Relaxed structures: P42/mnm SnO2(100) on C2/c LuNbO4(110)

4 cells of SnO2(100) on 2 of LuNbO4(110), with [001] along [1-10]; the film is strained by +1.6% and −3.6% in the plane and +1.5% along its normal. The learned potential PET-MAD placed the film on the substrate, for up to three pairs of terminations. DFT then relaxed up to 6 Å on each side of the interface, with the rest of the substrate held and the rest of the film rigid, and the same atoms of each slab alone.

The interface (16 Lu, 16 Nb, 128 O and 32 Sn atoms), relaxed in r2SCAN+rVV10:
192
Lattice="-2.3364 5.9421 0 -7.7014 -5.9421 0 0 0 51.2" pbc="T T F"
O -6.179 -0.088 6.602
O -1.161 -0.088 6.602
Lu -7.576 -1.725 7.135
Lu -2.557 -1.725 7.135
O -6.718 -3.754 7.22
O -4.036 2.189 7.22
O -6.474 2.716 7.538
O -1.455 2.716 7.538
Nb -7.928 -5.079 7.867
Nb -5.246 0.863 7.867
O -8.918 -0.456 8.221
O -3.899 -0.456 8.221
O -6.52 -1.672 8.893
O -3.837 4.271 8.893
Nb -5.32 -3.134 9.024
Nb -2.637 2.808 9.024
O -6.373 0.99 9.463
O -1.354 0.99 9.463
O -6.509 -4.338 9.913
O -3.826 1.604 9.913
O -4.173 -2.398 10.291
Lu -7.922 -0.463 10.307
Lu -2.903 -0.463 10.307
O -1.491 3.544 10.291
Lu -8.068 -3.948 11.486
O -6.819 -2.035 11.502
Lu -5.386 1.994 11.486
O -4.136 3.907 11.502
O -9.453 -0.109 11.92
O -4.435 -0.109 11.92
O -6.944 0.505 12.215
O -1.925 0.505 12.215
Nb -5.581 -1.422 12.721
Nb -2.899 4.52 12.721
O -4.37 -2.797 13.023
O -1.688 3.146 13.023
O -6.966 -3.868 13.439
O -4.283 2.074 13.439
Nb -8.091 0.7 13.742
Nb -3.072 0.7 13.742
O -6.728 -1.228 14.247
O -1.71 -1.228 14.247
O -9.238 -0.614 14.543
O -4.219 -0.614 14.543
Lu -8.264 -2.716 14.957
O -6.88 1.321 15.004
O -1.861 1.321 15.004
Lu -5.581 3.226 14.957
O -7.139 -4.277 16.101
Lu -5.755 -0.239 16.148
Lu -0.736 -0.239 16.148
O -4.456 1.666 16.101
O -4.781 -2.341 16.562
O -2.098 3.601 16.562
O -7.29 -1.727 16.857
O -2.271 -1.727 16.857
Nb -5.928 -3.655 17.363
Nb -3.245 2.288 17.363
O -7.053 0.913 17.665
O -2.034 0.913 17.665
O -9.648 -0.159 18.081
O -4.629 -0.159 18.081
Nb -8.437 -1.533 18.383
Nb -3.418 -1.533 18.383
O -7.074 -3.46 18.889
O -4.392 2.482 18.889
O -4.572 -2.838 19.155
O -1.861 3.11 19.203
O -7.252 -0.906 19.639
O -2.168 -0.946 19.647
Lu -5.948 0.991 19.585
Lu -0.916 0.97 19.593
O -4.828 -0.607 20.697
Lu -6.116 -2.43 20.805
Lu -3.387 3.41 20.769
O -2.581 1.332 20.945
O -7.61 1.435 21.042
O -2.225 5.448 21.027
O -5.024 1.998 21.411
O -7.641 -3.831 21.864
Nb -3.529 0.02 21.897
Nb -8.58 0.245 22.134
O -2.495 -1.568 22.277
O -7.379 -1.167 22.282
O -4.996 -2.388 22.786
O -2.302 3.332 22.892
Nb -5.927 2.317 23.032
O -4.648 0.374 23.346
O -2.094 0.677 23.456
Nb -0.936 2.161 23.472
O -7.103 1.019 23.654
O -7.294 -5.526 23.804
Lu -3.495 4.746 23.925
Lu -6.145 -1.017 24.079
O -4.855 2.909 24.581
O -7.831 -2.332 24.709
O -4.826 -2.276 25.693
O -1.348 1.658 25.689
O -5.857 0.325 25.852
O -2.669 4.687 25.891
Sn -5.701 2.279 26.38
Sn -8.787 -2.397 26.531
Sn -7.667 -5.363 26.659
Sn -4.413 -0.695 26.829
O -8.369 -0.482 27.334
O -7.235 -3.488 27.425
O -2.834 -1.914 27.398
O -3.967 1.17 27.392
O -6.858 1.81 28.078
O -1.219 0.269 28.201
O -2.324 3.253 28.176
O -5.665 -1.183 28.282
Sn -6.026 -3.033 29.019
Sn -7.191 -0.025 28.984
Sn -2.735 1.442 29.011
Sn -3.898 4.374 28.991
O -6.346 -4.854 29.877
O -7.53 -1.861 29.878
O -3.096 -0.398 29.854
O -4.228 2.588 29.902
O -4.707 -2.619 30.528
O -5.88 0.376 30.516
O -1.433 1.84 30.533
O -2.61 4.818 30.524
Sn -7.662 -5.256 31.41
Sn -8.83 -2.285 31.41
Sn -4.395 -0.8 31.41
Sn -5.563 2.172 31.41
O -7.391 -3.457 32.345
O -2.956 -1.971 32.345
O -8.559 -0.486 32.345
O -4.124 1 32.345
O -5.756 -1.229 32.888
O -1.321 0.257 32.888
O -6.924 1.742 32.888
O -2.489 3.228 32.888
Sn -6.029 -3.028 33.821
Sn -7.197 -0.057 33.821
Sn -2.762 1.428 33.821
Sn -3.93 4.399 33.821
O -6.302 -4.828 34.755
O -7.47 -1.857 34.755
O -3.035 -0.372 34.755
O -4.204 2.599 34.755
O -4.669 -2.6 35.3
O -5.838 0.371 35.3
O -1.403 1.857 35.3
O -2.571 4.828 35.3
Sn -7.662 -5.256 36.232
Sn -8.83 -2.285 36.232
Sn -4.395 -0.8 36.232
Sn -5.563 2.172 36.232
O -7.391 -3.457 37.167
O -2.956 -1.971 37.167
O -8.559 -0.486 37.167
O -4.124 1 37.167
O -5.756 -1.229 37.71
O -1.321 0.257 37.71
O -6.924 1.742 37.71
O -2.489 3.228 37.71
Sn -6.029 -3.028 38.644
Sn -7.197 -0.057 38.644
Sn -2.762 1.428 38.644
Sn -3.93 4.399 38.644
O -6.324 -4.833 39.546
O -7.492 -1.862 39.546
O -3.058 -0.377 39.546
O -4.226 2.594 39.546
O -4.695 -2.608 40.152
O -5.863 0.363 40.152
O -1.428 1.849 40.152
O -2.597 4.82 40.152
Sn -7.654 -5.253 41.05
Sn -8.822 -2.282 41.05
Sn -4.387 -0.796 41.05
Sn -5.556 2.175 41.05
O -7.313 -3.426 41.917
O -2.878 -1.941 41.917
O -8.481 -0.455 41.917
O -4.046 1.03 41.917
O -5.607 -1.187 42.638
O -1.172 0.299 42.638
O -6.775 1.785 42.638
O -2.34 3.27 42.638
Sn -6.078 -3.045 43.481
Sn -7.246 -0.074 43.481
Sn -2.812 1.412 43.481
Sn -3.98 4.383 43.481
O -7.244 -1.779 44.506
O -2.809 -0.294 44.506
O -8.412 1.192 44.506
O -3.977 2.677 44.506

The strained slab of P42/mnm SnO2(100) alone (64 O and 32 Sn atoms), relaxed in r2SCAN+rVV10:
96
Lattice="-2.3364 5.9421 0 -7.7014 -5.9421 0 0 0 32" pbc="T T F"
O -4.465 -2.517 6.529
O -5.633 0.454 6.529
O -1.198 1.94 6.528
O -2.366 4.911 6.528
Sn -7.729 -5.268 7.551
Sn -8.897 -2.297 7.551
Sn -4.462 -0.812 7.551
Sn -5.631 2.159 7.552
O -7.251 -3.414 8.394
O -2.817 -1.929 8.394
O -8.419 -0.442 8.394
O -3.985 1.042 8.394
O -5.69 -1.198 9.112
O -1.255 0.287 9.111
O -6.858 1.773 9.112
O -2.423 3.258 9.111
Sn -6.033 -3.025 9.98
Sn -7.201 -0.054 9.98
Sn -2.766 1.431 9.98
Sn -3.935 4.402 9.98
O -6.338 -4.835 10.881
O -7.506 -1.864 10.881
O -3.072 -0.379 10.88
O -4.24 2.591 10.88
O -4.702 -2.605 11.48
O -5.87 0.366 11.479
O -1.436 1.851 11.479
O -2.604 4.822 11.48
Sn -7.672 -5.257 12.383
Sn -8.841 -2.286 12.383
Sn -4.406 -0.8 12.383
Sn -5.574 2.171 12.383
O -7.401 -3.457 13.318
O -2.966 -1.972 13.318
O -8.569 -0.486 13.318
O -4.134 0.999 13.318
O -5.766 -1.229 13.861
O -1.332 0.256 13.861
O -6.935 1.742 13.861
O -2.5 3.227 13.861
Sn -6.039 -3.029 14.795
Sn -7.208 -0.058 14.795
Sn -2.773 1.428 14.795
Sn -3.941 4.399 14.795
O -6.313 -4.829 15.728
O -7.481 -1.858 15.728
O -3.046 -0.372 15.728
O -4.214 2.599 15.728
O -4.68 -2.6 16.273
O -5.848 0.371 16.273
O -1.413 1.856 16.273
O -2.582 4.827 16.273
Sn -7.672 -5.257 17.206
Sn -8.841 -2.286 17.206
Sn -4.406 -0.8 17.206
Sn -5.574 2.171 17.206
O -7.401 -3.457 18.14
O -2.966 -1.972 18.14
O -8.569 -0.486 18.14
O -4.134 0.999 18.14
O -5.766 -1.229 18.683
O -1.332 0.256 18.683
O -6.935 1.742 18.683
O -2.5 3.227 18.683
Sn -6.039 -3.029 19.617
Sn -7.208 -0.058 19.617
Sn -2.773 1.428 19.617
Sn -3.941 4.399 19.617
O -6.335 -4.834 20.52
O -7.503 -1.863 20.52
O -3.068 -0.377 20.52
O -4.236 2.594 20.52
O -4.705 -2.608 21.125
O -5.874 0.363 21.125
O -1.439 1.848 21.125
O -2.607 4.819 21.125
Sn -7.665 -5.253 22.023
Sn -8.833 -2.282 22.023
Sn -4.398 -0.797 22.023
Sn -5.566 2.174 22.023
O -7.323 -3.427 22.89
O -2.888 -1.941 22.89
O -8.491 -0.456 22.89
O -4.057 1.03 22.89
O -5.617 -1.187 23.611
O -1.183 0.299 23.611
O -6.786 1.784 23.611
O -2.351 3.27 23.611
Sn -6.089 -3.046 24.454
Sn -7.257 -0.074 24.454
Sn -2.822 1.411 24.454
Sn -3.99 4.382 24.454
O -7.254 -1.78 25.479
O -2.819 -0.294 25.479
O -8.422 1.191 25.479
O -3.987 2.677 25.479
